Relaxed structures from a DFT study of an O vacancy in amorphous In-Zn oxide (In:Zn = 1:2)

They can include metastable forms and reference structures, such as a clean host or a free molecule. Learned potentials proposed many of the starting structures, and made any amorphous part.

A periodic cell (In24O83Zn48, charge +2), relaxed in r2SCAN:
155
Lattice="12.459 0 0 0 12.459 0 0 0 12.459" pbc="T T T"
In 12.253 6.815 0.073
In 5.491 3.668 0.18
O 8.019 12.166 0.168
Zn 11.906 1.762 0.256
Zn 1.784 4.175 0.251
Zn 8.495 2.175 0.397
Zn 1.534 10.989 0.358
Zn 3.342 1.652 0.521
O 10.338 3.072 0.619
O 8.205 6.908 0.83
Zn 8.163 8.967 0.814
Zn 4.726 9.499 0.752
Zn 11.547 9.491 0.9
In 9.938 12.042 1.05
O 7.433 3.726 1.055
In 9.241 5.014 1.069
O 5.15 11.366 1.216
O 12.143 11.315 1.275
Zn 6.596 0.243 1.425
O 11.264 5.599 1.414
O 2.824 9.94 1.423
O 9.63 9.999 1.523
In 6.12 6.805 1.565
O 6.369 8.865 1.726
O 0.265 8.133 1.769
O 3.814 6.963 1.927
O 9.125 1.247 2.14
O 12.321 1.495 2.129
O 1.771 4.365 2.237
Zn 2.219 8.258 2.218
O 3.26 1.207 2.442
O 4.982 3.735 2.376
Zn 3.578 5.104 2.676
In 3.61 11.537 2.656
In 10.552 2.758 2.804
Zn 12.449 5.158 2.839
Zn 6.937 4.085 2.963
O 9.119 4.482 3.164
In 0.029 12.016 3.209
In 1.455 2.508 3.275
O 6.485 0.681 3.357
O 6.833 6.067 3.375
Zn 9.412 10.025 3.434
Zn 11.682 8.155 3.513
Zn 6.32 9.356 3.567
O 10.205 11.857 3.782
In 4.889 2.156 3.886
Zn 8.723 6.436 3.87
O 12.106 3.586 3.995
O 2.012 11.405 4.024
O 9.689 8.115 4.099
O 12.031 10.006 4.127
O 4.774 10.557 4.111
In 8.512 0.643 4.179
O 2.215 8.319 4.2
O 12.415 6.5 4.316
O 7.732 10.32 4.488
O 3.713 5.583 4.588
O 0.645 1.024 4.671
Zn 1.947 6.47 4.727
O 2.956 2.724 4.765
O 9.766 2.24 4.874
O 6.609 3.415 4.874
Zn 5.553 6.211 4.867
Zn 3.874 8.951 4.881
O 5.642 8.16 4.983
Zn 1.282 9.857 5.052
Zn 8.584 3.784 5.155
Zn 2.502 0.488 5.268
Zn 11.066 11.106 5.427
In 6.051 11.692 5.397
O 4.604 0.8 5.576
O 9.115 5.627 5.699
Zn 8.653 9.018 5.733
In 11.735 2.082 5.852
In 11.217 5.829 5.89
Zn 3.236 4.256 5.956
O 7.768 0.255 6.14
O 1.758 5.644 6.548
O 11.446 0.031 6.736
O 10.006 10.06 6.662
Zn 5.996 4.003 6.765
O 11.467 3.993 6.817
O 6.071 5.999 6.786
O 3.499 8.589 6.887
O 0.873 9.55 6.913
In 5.649 8.298 7.111
O 5.418 10.611 7.15
O 2.595 12.247 7.133
O 7.808 8.181 7.225
O 11.777 7.181 7.404
In 1.622 7.615 7.411
O 0.8 2.163 7.451
O 4.247 3.48 7.457
Zn 0.929 4.127 7.465
Zn 3.327 10.472 7.511
In 4.095 1.349 7.607
Zn 7.625 1.622 7.551
In 8.06 6.088 7.567
Zn 11.504 9.183 7.571
Zn 0.724 0.134 7.652
O 7.614 3.576 7.781
In 9.736 11.749 7.957
Zn 10.214 3.321 8.203
O 9.413 1.326 8.383
O 6.005 1.008 8.592
O 9.582 5.118 8.63
Zn 6.294 11.52 8.626
Zn 11.013 6.403 9.091
Zn 7.984 8.982 9.086
O 8.121 10.974 9.124
O 5.853 8.52 9.182
O 11.148 10.563 9.166
O 1.694 4.211 9.261
O 1.382 7.716 9.426
O 9.709 7.916 9.414
O 3.198 1.709 9.498
O 3.064 10.555 9.51
O 0.747 0.273 9.63
In 0.795 2.374 9.736
In 3.8 3.782 9.743
O 11.155 2.832 9.838
O 7.34 6.197 9.761
In 7.903 4.141 9.975
O 3.708 5.849 10.029
Zn 1.658 9.395 10.134
Zn 2.624 12.39 10.117
Zn 1.607 5.946 10.195
Zn 4.678 9.686 10.21
Zn 9.851 1.424 10.326
O 5.834 3.584 10.449
In 5.466 6.806 10.388
Zn 10.825 9.188 10.41
Zn 6.271 1.611 10.485
O 11.989 5.819 10.647
O 5.735 11.303 10.574
Zn 11.995 11.646 10.633
O 8.163 2.205 10.903
Zn 7.631 11.001 11.146
In 8.848 7.093 11.188
Zn 11.166 4.136 11.31
O 7.926 9.061 11.32
O 9.303 5.037 11.411
O 0.484 10.109 11.433
O 10.834 0.376 11.692
O 4.417 8.377 11.663
O 0.556 2.995 11.791
Zn 4.697 12.119 11.937
O 10.757 8.223 12.028
O 3.446 3.355 12.084
O 2.74 12.423 12.104
O 1.745 6.096 12.223
O 5.56 1.428 12.42
O 5.402 5.821 12.366
Zn 3.523 6.73 12.42

A periodic cell (In24O83Zn48, charge +2), relaxed in HSE06:
155
Lattice="12.459 0 0 0 12.459 0 0 0 12.459" pbc="T T T"
In 12.246 6.816 0.081
In 5.488 3.669 0.175
Zn 1.779 4.173 0.246
O 8.019 12.162 0.162
Zn 11.902 1.773 0.257
Zn 8.494 2.189 0.395
Zn 1.546 10.99 0.357
Zn 3.373 1.638 0.532
O 10.331 3.076 0.631
O 8.209 6.896 0.832
Zn 8.171 8.954 0.825
Zn 4.723 9.476 0.769
Zn 11.547 9.493 0.919
O 7.425 3.731 1.049
In 9.931 12.042 1.03
In 9.241 5.008 1.066
O 5.148 11.35 1.223
O 12.137 11.32 1.279
Zn 6.593 0.228 1.423
O 11.262 5.59 1.4
O 2.826 9.94 1.435
O 9.625 10.016 1.528
In 6.123 6.799 1.559
O 6.37 8.845 1.739
O 0.258 8.126 1.778
O 3.813 6.951 1.917
O 9.14 1.233 2.131
O 12.33 1.491 2.125
O 1.763 4.348 2.239
Zn 2.216 8.255 2.223
O 4.98 3.715 2.373
O 3.275 1.185 2.452
Zn 3.574 5.087 2.673
In 3.614 11.528 2.661
In 10.55 2.743 2.797
Zn 12.434 5.149 2.839
Zn 6.924 4.088 2.955
O 9.122 4.482 3.151
In 0.022 12.019 3.204
O 6.496 0.694 3.346
In 1.443 2.504 3.276
O 6.826 6.069 3.364
Zn 9.415 10.04 3.439
Zn 11.679 8.151 3.529
Zn 6.316 9.355 3.58
O 10.198 11.87 3.8
In 4.888 2.143 3.877
Zn 8.718 6.438 3.866
O 12.096 3.565 3.975
O 2.005 11.414 4.011
O 9.683 8.122 4.1
O 12.016 10.022 4.126
O 4.773 10.562 4.119
In 8.51 0.651 4.172
O 2.218 8.313 4.205
O 12.4 6.484 4.327
O 7.728 10.316 4.492
O 3.71 5.574 4.581
O 0.627 1.021 4.665
O 2.951 2.71 4.749
Zn 1.944 6.466 4.736
O 9.768 2.239 4.86
O 6.613 3.42 4.867
Zn 5.552 6.208 4.868
Zn 3.876 8.95 4.892
O 5.639 8.154 4.995
Zn 1.27 9.854 5.03
Zn 8.591 3.793 5.12
Zn 2.502 0.497 5.256
Zn 11.057 11.133 5.436
In 6.048 11.699 5.397
O 4.614 0.807 5.57
O 9.118 5.633 5.697
Zn 8.655 9.035 5.744
In 11.731 2.083 5.843
Zn 3.249 4.244 5.943
In 11.205 5.84 5.902
O 7.744 0.273 6.104
O 1.769 5.659 6.558
O 11.454 0.043 6.749
O 10.017 10.069 6.673
Zn 6.023 3.995 6.774
O 11.451 3.997 6.798
O 6.088 5.991 6.784
O 3.51 8.602 6.891
O 0.877 9.522 6.892
In 5.653 8.305 7.109
O 5.433 10.615 7.147
O 2.609 12.27 7.125
O 7.805 8.176 7.226
O 0.776 2.19 7.446
O 4.26 3.474 7.444
O 11.77 7.171 7.408
In 1.644 7.622 7.411
Zn 0.913 4.151 7.468
Zn 3.351 10.493 7.523
In 4.117 1.355 7.598
Zn 7.643 1.597 7.558
In 8.056 6.096 7.562
Zn 11.517 9.175 7.555
Zn 0.74 0.173 7.65
O 7.629 3.554 7.808
In 9.774 11.728 7.993
Zn 10.193 3.341 8.193
O 9.419 1.285 8.392
O 6.009 0.999 8.589
O 9.561 5.136 8.623
Zn 6.313 11.518 8.63
Zn 10.996 6.41 9.095
Zn 7.976 8.97 9.092
O 8.136 10.958 9.124
O 5.838 8.497 9.173
O 11.165 10.554 9.183
O 1.69 4.208 9.264
O 1.415 7.716 9.412
O 9.697 7.913 9.441
O 3.231 1.714 9.479
O 3.066 10.564 9.51
O 0.748 0.311 9.634
In 0.762 2.398 9.729
In 3.793 3.772 9.745
O 11.134 2.854 9.824
O 7.328 6.197 9.773
In 7.888 4.152 9.977
O 3.717 5.826 10.048
Zn 1.659 9.399 10.127
Zn 2.622 12.412 10.116
Zn 1.603 5.951 10.201
Zn 4.676 9.674 10.206
Zn 9.844 1.441 10.327
In 5.458 6.798 10.389
Zn 10.814 9.181 10.422
Zn 6.268 1.627 10.479
O 5.824 3.591 10.454
O 5.734 11.285 10.57
Zn 12.014 11.658 10.634
O 11.981 5.84 10.652
O 8.159 2.227 10.898
Zn 7.624 10.984 11.146
In 8.835 7.086 11.197
Zn 11.161 4.154 11.302
O 7.928 9.047 11.335
O 9.291 5.042 11.412
O 0.5 10.125 11.429
O 10.832 0.38 11.691
O 4.422 8.367 11.662
O 0.538 3.007 11.777
Zn 4.714 12.104 11.945
O 10.766 8.227 12.045
O 3.447 3.351 12.101
O 2.759 12.419 12.097
O 1.733 6.1 12.226
O 5.555 1.426 12.415
O 5.413 5.818 12.37
Zn 3.524 6.716 12.415

A periodic cell (In24O83Zn48, charge +2), relaxed in r2SCAN:
155
Lattice="12.459 0 0 0 12.459 0 0 0 12.459" pbc="T T T"
In 12.252 6.824 0.051
In 5.495 3.663 0.19
O 8.032 12.225 0.178
Zn 11.916 1.747 0.272
Zn 1.786 4.174 0.258
Zn 8.493 2.142 0.399
Zn 1.567 11.023 0.395
Zn 3.352 1.655 0.537
O 10.334 3.046 0.631
O 8.192 6.899 0.762
Zn 8.242 8.942 0.806
Zn 4.747 9.506 0.772
Zn 11.61 9.51 0.824
O 7.441 3.705 1.06
In 9.245 4.993 1.064
In 9.958 12.046 1.064
O 5.166 11.371 1.235
O 12.167 11.331 1.299
O 11.27 5.587 1.389
O 2.851 9.942 1.444
Zn 6.601 0.253 1.452
O 9.674 10.009 1.527
In 6.122 6.813 1.559
O 6.426 8.871 1.705
O 0.276 8.134 1.757
O 3.828 6.974 1.945
O 12.329 1.498 2.148
O 9.138 1.23 2.175
O 1.778 4.368 2.245
Zn 2.216 8.267 2.23
O 4.988 3.734 2.385
O 3.27 1.207 2.456
Zn 3.585 5.104 2.687
In 3.621 11.543 2.679
In 10.554 2.751 2.819
Zn 12.444 5.159 2.829
Zn 6.946 4.084 2.966
O 9.125 4.485 3.164
In 0.033 12.012 3.238
In 1.455 2.514 3.291
O 6.493 0.685 3.382
O 6.847 6.071 3.363
Zn 9.441 10.031 3.434
Zn 11.692 8.156 3.492
Zn 6.343 9.356 3.558
O 10.23 11.851 3.826
In 4.894 2.159 3.903
Zn 8.737 6.428 3.879
O 12.104 3.594 4.002
O 9.694 8.113 4.089
O 12.046 9.991 4.141
O 4.794 10.552 4.111
O 2.021 11.398 4.051
In 8.527 0.625 4.203
O 2.212 8.32 4.214
O 12.418 6.5 4.309
O 7.747 10.33 4.481
O 3.72 5.584 4.599
O 0.652 1.026 4.689
Zn 1.949 6.467 4.731
O 2.96 2.724 4.777
O 9.766 2.239 4.895
O 6.609 3.428 4.881
Zn 5.566 6.208 4.861
Zn 3.88 8.948 4.87
O 5.646 8.157 4.971
Zn 1.282 9.849 5.089
Zn 8.584 3.781 5.173
Zn 2.506 0.484 5.283
In 6.056 11.684 5.41
Zn 11.09 11.063 5.461
O 4.611 0.794 5.59
O 9.129 5.624 5.707
Zn 8.668 9.019 5.72
In 11.734 2.069 5.87
In 11.238 5.821 5.894
Zn 3.233 4.258 5.967
O 7.778 0.237 6.167
O 1.747 5.636 6.55
O 10.008 10.041 6.691
O 11.448 0.015 6.751
Zn 5.986 4.009 6.775
O 11.477 3.988 6.826
O 6.078 6.001 6.79
O 3.491 8.579 6.882
O 0.852 9.562 6.958
In 5.634 8.285 7.108
O 2.597 12.236 7.146
O 7.788 8.18 7.191
O 5.404 10.594 7.156
O 11.784 7.178 7.416
In 1.608 7.613 7.415
O 0.8 2.145 7.466
O 4.241 3.472 7.468
Zn 0.935 4.112 7.481
Zn 3.304 10.453 7.528
In 4.087 1.343 7.616
Zn 7.619 1.618 7.566
In 8.075 6.097 7.573
Zn 0.725 0.117 7.665
Zn 11.48 9.176 7.675
O 7.601 3.57 7.781
In 9.713 11.762 7.942
Zn 10.234 3.317 8.217
O 9.416 1.338 8.385
O 5.994 1.003 8.608
O 9.582 5.106 8.638
Zn 6.257 11.514 8.634
Zn 7.948 8.994 9.027
Zn 11.022 6.41 9.1
O 8.091 10.986 9.1
O 5.872 8.506 9.198
O 11.044 10.554 9.236
O 1.693 4.186 9.275
O 1.427 7.696 9.432
O 9.653 7.875 9.361
O 3.188 1.688 9.509
O 3.044 10.521 9.528
O 0.74 0.236 9.644
In 0.803 2.342 9.751
O 11.168 2.813 9.847
In 3.797 3.759 9.755
O 7.331 6.174 9.774
In 7.903 4.111 9.961
O 3.706 5.827 10.003
Zn 2.619 12.36 10.129
Zn 1.613 5.926 10.196
Zn 1.606 9.369 10.171
Zn 4.658 9.662 10.216
Zn 9.864 1.411 10.334
In 5.451 6.771 10.386
Zn 6.268 1.608 10.498
O 5.833 3.577 10.458
Zn 10.348 9.332 10.514
O 11.992 5.799 10.642
O 5.736 11.27 10.594
Zn 11.993 11.591 10.649
O 8.165 2.184 10.895
Zn 7.646 11.079 11.136
In 8.859 7.027 11.151
Zn 11.184 4.117 11.32
O 8.254 9.204 11.29
O 9.309 4.988 11.406
O 0.519 10.119 11.504
O 10.846 0.361 11.701
O 4.462 8.362 11.687
O 0.563 2.982 11.804
O 10.753 8.209 12.019
Zn 4.71 12.114 11.952
O 3.449 3.353 12.091
O 2.761 12.432 12.113
O 1.752 6.094 12.223
O 5.563 1.426 12.43
O 5.388 5.81 12.375
Zn 3.52 6.741 12.446

A periodic cell (In24O83Zn48, charge +2), relaxed in HSE06:
155
Lattice="12.459 0 0 0 12.459 0 0 0 12.459" pbc="T T T"
In 12.242 6.822 0.062
In 5.493 3.666 0.185
O 8.033 12.225 0.171
Zn 11.912 1.758 0.273
Zn 1.781 4.171 0.255
Zn 8.491 2.151 0.396
Zn 1.58 11.021 0.393
Zn 3.384 1.641 0.547
O 10.326 3.048 0.643
O 8.196 6.887 0.765
Zn 8.251 8.929 0.818
Zn 4.744 9.482 0.787
Zn 11.614 9.511 0.841
In 9.951 12.046 1.047
O 7.433 3.709 1.052
In 9.246 4.985 1.059
O 5.166 11.354 1.242
O 12.163 11.335 1.302
O 11.265 5.579 1.382
Zn 6.599 0.237 1.451
O 2.854 9.941 1.456
O 9.668 10.026 1.531
In 6.125 6.807 1.553
O 6.425 8.851 1.717
O 0.27 8.126 1.766
O 3.827 6.96 1.933
O 12.338 1.493 2.144
O 9.152 1.217 2.169
O 1.769 4.351 2.247
Zn 2.214 8.263 2.234
O 4.987 3.715 2.381
O 3.286 1.184 2.466
Zn 3.581 5.088 2.684
In 3.625 11.532 2.683
In 10.552 2.735 2.811
Zn 12.43 5.149 2.832
Zn 6.933 4.087 2.957
O 9.125 4.482 3.151
In 0.027 12.013 3.232
In 1.444 2.509 3.291
O 6.504 0.696 3.373
O 6.84 6.073 3.352
Zn 9.443 10.044 3.438
Zn 11.688 8.153 3.508
Zn 6.34 9.354 3.57
O 10.223 11.863 3.84
In 4.893 2.147 3.893
Zn 8.732 6.43 3.875
O 12.095 3.571 3.982
O 2.016 11.404 4.037
O 9.688 8.12 4.09
O 12.031 10.007 4.142
O 4.792 10.555 4.12
In 8.525 0.633 4.198
O 2.216 8.313 4.218
O 12.403 6.484 4.323
O 7.745 10.325 4.485
O 3.718 5.576 4.592
O 0.636 1.023 4.682
Zn 1.946 6.463 4.741
O 2.956 2.713 4.759
O 9.769 2.238 4.882
O 6.611 3.434 4.875
Zn 5.565 6.205 4.863
Zn 3.883 8.946 4.882
O 5.644 8.152 4.983
Zn 8.591 3.791 5.135
Zn 1.272 9.845 5.067
Zn 2.505 0.491 5.269
In 6.05 11.693 5.407
Zn 11.079 11.092 5.468
O 4.615 0.802 5.582
O 9.131 5.631 5.705
Zn 8.67 9.036 5.731
In 11.731 2.073 5.86
In 11.223 5.836 5.909
Zn 3.246 4.248 5.953
O 7.749 0.258 6.129
O 1.76 5.652 6.562
O 10.019 10.051 6.703
O 11.455 0.028 6.764
Zn 6.012 4.001 6.784
O 11.462 3.994 6.807
O 6.094 5.995 6.789
O 3.502 8.591 6.887
O 0.858 9.534 6.938
In 5.638 8.291 7.105
O 2.609 12.258 7.139
O 7.786 8.174 7.192
O 5.419 10.6 7.152
O 11.78 7.17 7.422
In 1.63 7.62 7.419
O 0.777 2.173 7.46
O 4.253 3.468 7.454
Zn 0.918 4.137 7.484
Zn 3.328 10.473 7.54
In 4.105 1.35 7.608
Zn 7.634 1.594 7.572
In 8.07 6.103 7.567
Zn 0.74 0.156 7.664
Zn 11.498 9.172 7.657
O 7.612 3.548 7.81
In 9.755 11.741 7.982
Zn 10.214 3.334 8.206
O 9.42 1.298 8.394
O 5.995 0.994 8.603
O 9.561 5.123 8.63
Zn 6.28 11.513 8.635
Zn 7.94 8.981 9.032
Zn 11.005 6.417 9.105
O 8.109 10.969 9.101
O 5.858 8.486 9.188
O 1.689 4.186 9.278
O 11.061 10.542 9.254
O 1.458 7.7 9.422
O 9.633 7.866 9.386
O 3.212 1.696 9.491
O 3.05 10.532 9.53
O 0.74 0.273 9.647
In 0.775 2.366 9.743
O 11.151 2.833 9.832
In 3.788 3.752 9.759
O 7.318 6.174 9.789
In 7.888 4.122 9.964
O 3.713 5.807 10.029
Zn 2.615 12.383 10.129
Zn 1.606 5.933 10.204
Zn 1.615 9.374 10.167
Zn 4.661 9.654 10.213
Zn 9.857 1.429 10.335
In 5.443 6.766 10.387
Zn 6.265 1.623 10.49
O 5.822 3.582 10.461
Zn 10.346 9.314 10.521
O 11.986 5.82 10.648
O 5.739 11.257 10.591
Zn 12.009 11.605 10.65
O 8.16 2.206 10.889
Zn 7.64 11.059 11.14
In 8.841 7.022 11.161
Zn 11.179 4.133 11.308
O 8.25 9.19 11.305
O 9.299 4.992 11.406
O 0.534 10.134 11.498
O 10.841 0.365 11.701
O 4.466 8.354 11.682
O 0.545 2.993 11.79
O 10.764 8.212 12.035
Zn 4.727 12.101 11.96
O 3.451 3.35 12.108
O 2.78 12.427 12.107
O 1.738 6.098 12.229
O 5.558 1.425 12.426
O 5.402 5.808 12.378
Zn 3.522 6.723 12.438

A periodic cell (In24O83Zn48, charge +2), relaxed in r2SCAN:
155
Lattice="12.459 0 0 0 12.459 0 0 0 12.459" pbc="T T T"
Zn 3.544 6.739 0.006
In 12.283 6.81 0.074
In 5.489 3.589 0.222
Zn 1.853 4.185 0.228
O 8.07 12.083 0.216
Zn 2.735 1.657 0.316
Zn 11.885 1.76 0.273
Zn 1.543 10.925 0.335
Zn 8.511 2.238 0.409
O 10.406 3.12 0.562
Zn 4.727 9.56 0.737
Zn 8.127 9.034 0.825
O 8.2 6.97 0.851
Zn 11.546 9.474 0.92
O 7.455 3.785 1.06
In 9.247 5.1 1.123
In 9.972 12.047 1.113
O 5.138 11.425 1.214
O 12.184 11.294 1.278
Zn 6.649 0.237 1.428
O 11.298 5.605 1.422
O 2.836 9.932 1.435
O 9.655 9.977 1.532
In 6.126 6.8 1.563
O 6.338 8.876 1.716
O 0.286 8.124 1.773
O 3.816 6.932 1.96
O 9.121 1.313 2.121
O 12.197 1.494 2.183
O 1.778 4.347 2.216
Zn 2.239 8.257 2.241
O 2.973 1.177 2.253
O 5.002 3.7 2.392
In 3.581 11.588 2.628
Zn 3.595 5.06 2.686
In 10.536 2.818 2.846
Zn 0.029 5.164 2.844
Zn 7.012 4.095 2.993
In 1.445 2.476 3.242
O 9.148 4.515 3.159
In 0.058 12.015 3.209
O 6.502 0.675 3.367
O 6.841 6.079 3.386
Zn 9.388 9.992 3.432
Zn 11.688 8.15 3.524
Zn 6.29 9.34 3.562
O 10.175 11.849 3.728
In 4.969 2.189 3.944
Zn 8.735 6.396 3.937
O 12.131 3.613 4.035
O 2.025 11.401 4.048
O 9.7 8.095 4.118
O 12.031 10.014 4.121
O 4.765 10.578 4.09
In 8.529 0.676 4.169
O 2.221 8.313 4.218
O 12.443 6.503 4.323
O 7.718 10.275 4.488
O 3.714 5.541 4.603
O 0.649 1.022 4.681
O 2.981 2.661 4.732
Zn 1.973 6.463 4.743
O 6.582 3.418 4.844
O 9.764 2.265 4.903
Zn 5.548 6.209 4.867
Zn 3.871 8.984 4.887
O 5.624 8.157 4.994
Zn 1.277 9.852 5.06
Zn 2.521 0.504 5.267
Zn 11.034 11.109 5.397
In 6.085 11.669 5.382
Zn 8.523 3.69 5.509
O 4.657 0.793 5.591
Zn 8.657 8.991 5.736
O 9.151 5.609 5.75
In 11.75 2.084 5.86
Zn 3.204 4.201 5.944
In 11.262 5.769 5.877
O 7.825 0.215 6.131
O 1.745 5.601 6.563
O 10.008 10.051 6.65
O 11.438 0.022 6.715
Zn 5.955 4.018 6.754
O 6.091 5.998 6.794
O 11.479 3.969 6.885
O 3.5 8.563 6.889
O 0.852 9.502 6.907
In 5.653 8.277 7.124
O 5.437 10.605 7.145
O 2.617 12.231 7.123
O 7.819 8.171 7.241
O 7.717 3.541 7.45
O 11.757 7.125 7.419
In 1.621 7.587 7.415
Zn 7.681 1.583 7.537
O 0.817 2.135 7.473
O 4.239 3.457 7.454
Zn 0.947 4.093 7.533
Zn 3.358 10.453 7.481
Zn 0.728 0.106 7.621
In 4.134 1.325 7.61
In 8.088 6.085 7.593
Zn 11.483 9.136 7.553
In 9.757 11.736 7.958
Zn 10.304 3.256 8.302
O 9.473 1.335 8.424
O 6.067 1.02 8.579
Zn 6.29 11.514 8.638
O 9.548 5.013 8.728
Zn 11.011 6.361 9.112
Zn 7.994 8.992 9.089
O 8.129 10.987 9.124
O 5.864 8.529 9.193
O 11.157 10.545 9.154
O 1.709 4.154 9.334
O 1.327 7.678 9.429
O 9.732 7.898 9.416
O 3.234 1.662 9.499
O 3.091 10.477 9.464
O 0.769 0.197 9.594
In 0.894 2.283 9.794
In 3.845 3.761 9.765
O 7.347 6.224 9.756
O 3.73 5.844 9.942
O 11.277 2.802 9.977
Zn 2.66 12.299 10.034
In 7.932 4.201 10.066
Zn 1.683 9.359 10.115
Zn 1.654 5.927 10.183
Zn 4.719 9.708 10.246
Zn 9.91 1.386 10.368
O 5.901 3.584 10.407
In 5.46 6.809 10.396
Zn 10.909 9.153 10.397
Zn 6.379 1.616 10.46
O 5.719 11.354 10.593
Zn 12.01 11.619 10.636
O 11.994 5.752 10.676
O 8.261 2.256 10.9
Zn 7.624 11.03 11.144
In 8.849 7.168 11.22
Zn 11.024 4.18 11.329
O 7.901 9.085 11.32
O 0.48 10.048 11.409
O 9.27 5.122 11.478
O 10.857 0.332 11.717
O 4.416 8.378 11.677
O 1.008 2.511 11.974
O 3.51 3.345 12.018
O 10.777 8.203 12.024
O 2.748 12.311 12.001
Zn 4.714 12.305 11.975
O 1.775 6.075 12.205
O 5.812 1.443 12.377
O 5.395 5.795 12.367

A periodic cell (In24O83Zn48, charge +2), relaxed in HSE06:
155
Lattice="12.459 0 0 0 12.459 0 0 0 12.459" pbc="T T T"
Zn 3.549 6.724 0
In 12.278 6.804 0.093
In 5.481 3.578 0.224
Zn 1.855 4.183 0.234
O 8.067 12.064 0.216
Zn 2.705 1.64 0.292
Zn 11.881 1.762 0.275
Zn 1.547 10.924 0.325
Zn 8.518 2.262 0.414
O 10.408 3.133 0.568
Zn 8.119 9.039 0.843
Zn 4.721 9.547 0.75
O 8.207 6.97 0.871
O 7.452 3.804 1.042
Zn 11.539 9.47 0.952
In 9.256 5.108 1.137
In 9.963 12.044 1.098
O 5.122 11.425 1.219
O 12.181 11.292 1.278
Zn 6.64 0.229 1.418
O 11.3 5.603 1.433
O 2.83 9.93 1.439
O 9.648 9.991 1.542
In 6.129 6.798 1.555
O 6.327 8.862 1.73
O 0.28 8.114 1.787
O 3.814 6.914 1.952
O 9.13 1.303 2.105
O 2.882 1.122 2.214
O 12.18 1.479 2.179
O 1.775 4.324 2.221
Zn 2.239 8.25 2.245
O 5.001 3.667 2.386
In 3.569 11.579 2.625
Zn 3.597 5.037 2.685
In 10.534 2.8 2.837
Zn 0.024 5.146 2.859
Zn 7.004 4.107 2.973
In 1.441 2.449 3.226
O 9.148 4.507 3.155
In 0.062 12.011 3.199
O 6.512 0.693 3.354
O 6.832 6.085 3.375
Zn 9.392 10 3.445
Zn 11.687 8.142 3.545
Zn 6.282 9.336 3.576
O 10.163 11.855 3.738
Zn 8.726 6.401 3.94
In 5.009 2.194 3.972
O 12.134 3.576 4.015
O 2.024 11.399 4.046
O 9.699 8.098 4.126
O 12.017 10.03 4.12
O 4.761 10.586 4.092
In 8.529 0.679 4.155
O 2.226 8.303 4.221
O 12.429 6.482 4.345
O 7.712 10.261 4.497
O 3.711 5.523 4.598
O 0.637 1.01 4.673
O 2.995 2.63 4.701
O 6.575 3.438 4.822
Zn 1.973 6.457 4.754
O 9.77 2.258 4.878
Zn 5.543 6.204 4.869
Zn 3.873 8.986 4.896
O 5.619 8.149 5.008
Zn 1.263 9.841 5.041
Zn 2.525 0.51 5.256
Zn 11.024 11.141 5.402
In 6.085 11.666 5.38
Zn 8.535 3.696 5.476
O 4.682 0.798 5.596
In 11.754 2.096 5.838
O 9.15 5.626 5.753
Zn 8.66 9.002 5.755
Zn 3.211 4.177 5.927
In 11.242 5.791 5.901
O 7.804 0.224 6.087
O 1.758 5.616 6.575
O 11.44 0.042 6.723
O 10.019 10.062 6.658
Zn 5.98 4.008 6.759
O 6.099 5.99 6.8
O 11.451 3.975 6.869
O 3.512 8.577 6.891
O 0.85 9.461 6.885
In 5.659 8.279 7.124
O 5.456 10.609 7.143
O 2.633 12.254 7.118
O 7.82 8.152 7.25
O 4.254 3.451 7.435
O 7.756 3.512 7.381
O 11.74 7.111 7.441
In 1.647 7.592 7.417
Zn 7.697 1.563 7.52
O 0.804 2.169 7.451
Zn 0.92 4.123 7.539
Zn 11.49 9.124 7.54
Zn 3.39 10.475 7.489
Zn 0.74 0.152 7.609
In 4.158 1.333 7.605
In 8.075 6.071 7.594
In 9.796 11.719 7.991
Zn 10.264 3.259 8.287
O 9.471 1.301 8.435
O 6.08 1.019 8.574
Zn 6.315 11.518 8.64
O 9.502 5.009 8.749
Zn 10.981 6.357 9.13
Zn 7.996 8.976 9.096
O 8.147 10.97 9.121
O 5.849 8.511 9.184
O 11.176 10.541 9.165
O 1.707 4.157 9.334
O 1.365 7.677 9.416
O 3.255 1.676 9.478
O 9.734 7.905 9.456
O 3.095 10.487 9.457
O 0.765 0.239 9.585
In 0.872 2.309 9.784
In 3.839 3.756 9.776
O 7.343 6.24 9.785
O 11.265 2.825 9.96
O 3.741 5.824 9.974
Zn 2.653 12.317 10.013
In 7.925 4.244 10.138
Zn 1.689 9.364 10.102
Zn 1.651 5.932 10.195
Zn 4.719 9.702 10.24
Zn 9.908 1.408 10.371
Zn 6.39 1.64 10.45
O 5.901 3.598 10.407
In 5.457 6.809 10.402
Zn 10.939 9.146 10.412
O 5.72 11.344 10.586
Zn 12.026 11.637 10.629
O 11.99 5.769 10.689
O 8.268 2.291 10.902
Zn 7.617 11.015 11.141
Zn 11.022 4.19 11.327
In 8.857 7.19 11.252
O 7.89 9.075 11.341
O 0.488 10.062 11.389
O 9.281 5.154 11.502
O 10.852 0.335 11.716
O 4.421 8.372 11.676
O 0.992 2.521 11.956
O 3.509 3.336 12.022
O 10.793 8.205 12.045
O 2.757 12.301 11.971
Zn 4.724 12.299 11.972
O 1.765 6.076 12.214
O 5.816 1.446 12.363
O 5.407 5.789 12.374
